Relaxed point defects in ScVO4 (I41/amd)

Each is one defect in a periodic cell, named by the atoms that it adds and removes. Nearby atoms may have rearranged, and its site needn't be the most stable one. Unless it was free, the lattice is the bulk crystal's, which may come from another functional.

Mg in place of one Sc atom (MgO48Sc11V12, charge +1), loosely relaxed in HSE06:
72
Lattice="6.7809 -6.7809 0 3.3904 -3.3904 9.1748 -3.3904 -10.1713 3.0583" pbc="T T T"
V 3.357 -5.078 0.761
Sc 0.096 -1.596 0.792
O 0.06 -3.766 1.07
O 3.924 -10.7 1.91
O 3.297 -6.366 1.882
O 3.324 -3.779 1.854
V -0.207 -4.98 2.172
Sc 3.396 -8.409 2.373
O -1.307 -8.466 2.704
O 1.285 -1.708 2.721
O 4.81 -11.429 2.793
O 1.286 -8.415 2.763
O 5.479 -8.449 2.79
O -1.247 -11.864 3.404
O 1.361 -11.852 3.396
O 0.923 -5.016 3.405
V -0.031 -8.427 3.827
Sc 3.344 -5.054 3.772
V 6.789 -8.492 3.859
O 3.39 -13.917 4.243
Mg 3.23 -11.848 4.159
O 3.316 -9.732 4.2
O 3.389 -7.139 4.249
O 3.398 -16.516 4.265
O -0.018 -9.732 4.931
O 6.823 -7.183 4.938
O -0.075 -7.113 4.909
O 6.75 -9.795 4.957
V 3.369 -15.191 5.349
V 3.381 -8.472 5.313
Sc -0.009 -11.845 5.379
Sc 6.852 -11.848 5.571
O 2.148 -5.053 5.709
O 4.724 -11.862 5.754
O 4.753 -5.066 5.793
O 2.077 -11.825 5.95
O 2.039 -15.218 6.404
O 2.084 -8.499 6.404
O 4.691 -8.536 6.411
O 4.662 -15.231 6.473
Sc -0.02 -8.505 6.826
V 3.44 -5.095 6.847
V 3.465 -11.875 6.921
Sc 6.79 -8.487 6.891
O -0.027 -13.172 7.274
O 6.899 -13.185 7.365
O -0.09 -10.568 7.35
O 6.779 -10.606 7.408
O 3.416 -6.449 7.827
O 3.49 -13.192 7.983
O 3.448 -3.848 8.024
O 3.538 -10.606 8.056
Sc 3.441 -8.508 8.275
Sc 3.421 -15.267 8.421
V -0.003 -11.906 8.412
V 6.849 -11.914 8.502
O 1.35 -8.656 8.763
O 5.475 -8.477 8.814
O 5.533 -15.156 8.878
O 8.072 -8.499 8.886
O 1.352 -11.957 9.422
O 5.487 -18.809 9.513
O 8.174 -11.856 9.534
O 5.585 -12.033 9.644
V 6.863 -15.415 9.856
Sc 3.413 -11.906 9.96
O 3.448 -16.572 10.393
O 3.441 -13.96 10.4
O 3.298 -9.746 10.423
O 6.715 -16.78 10.751
Sc 6.765 -18.741 11.494
V 3.458 -15.266 11.491

Mg in place of one Sc atom (MgO48Sc11V12, atomic moments summing to 0.8 μB), loosely relaxed in HSE06:
72
Lattice="6.7809 -6.7809 0 3.3904 -3.3904 9.1748 -3.3904 -10.1713 3.0583" pbc="T T T"
V 3.374 -5.094 0.766
Sc 0.004 -1.674 0.771
O -0.053 -3.765 1.235
O 3.381 -10.542 1.756
O 3.39 -6.4 1.855
O 3.378 -3.797 1.86
Sc 3.391 -8.494 2.299
V -0.057 -5.072 2.328
O -1.31 -8.466 2.745
O 1.297 -8.479 2.723
O 5.472 -8.466 2.738
O 1.293 -1.676 2.707
O -1.298 -11.878 3.389
O 1.299 -11.878 3.433
O 1.289 -5.092 3.378
Mg 3.362 -11.872 3.545
O 5.458 -11.865 3.466
V 0.001 -8.482 3.827
V 6.782 -8.476 3.814
Sc 3.404 -5.117 3.809
O 3.371 -16.517 4.233
O 3.397 -7.219 4.245
O 3.376 -13.894 4.261
O 3.406 -9.847 4.268
O -0.003 -9.787 4.909
O 6.81 -9.787 4.885
O 0.038 -7.181 4.913
O 6.788 -7.182 4.916
V 3.381 -15.203 5.323
Sc -0.024 -11.878 5.334
Sc 6.896 -11.871 5.308
V 3.407 -8.538 5.331
O 2.136 -5.102 5.771
O 4.73 -5.1 5.812
O 2.059 -11.865 5.931
O 4.834 -11.893 5.961
O 4.7 -15.223 6.396
O 2.1 -8.515 6.426
O 4.709 -8.517 6.437
O 2.091 -15.237 6.451
Sc 0.005 -8.485 6.856
Sc 6.786 -8.46 6.879
V 3.425 -5.089 6.887
V 3.352 -11.87 6.979
O -0.013 -13.191 7.32
O 6.775 -13.151 7.298
O -0.015 -10.578 7.316
O 6.796 -10.55 7.31
O 3.384 -13.179 8.019
O 3.382 -10.566 8.03
O 3.409 -6.386 7.982
O 3.409 -3.779 7.96
Sc 3.397 -15.294 8.398
V 0.002 -11.884 8.405
V 6.783 -11.851 8.404
Sc 3.377 -8.45 8.408
O 5.468 -15.254 8.785
O 1.301 -8.459 8.788
O 8.063 -8.472 8.841
O 5.449 -8.479 8.87
O 5.48 -18.672 9.496
O 1.319 -11.89 9.479
O 8.091 -11.85 9.483
O 5.468 -11.841 9.476
V 6.774 -15.254 9.874
Sc 3.389 -11.86 10.015
O 3.418 -16.56 10.382
O 3.42 -13.947 10.422
O 3.331 -9.765 10.416
O 6.78 -16.581 10.924
Sc 6.763 -18.629 11.47
V 3.416 -15.263 11.492
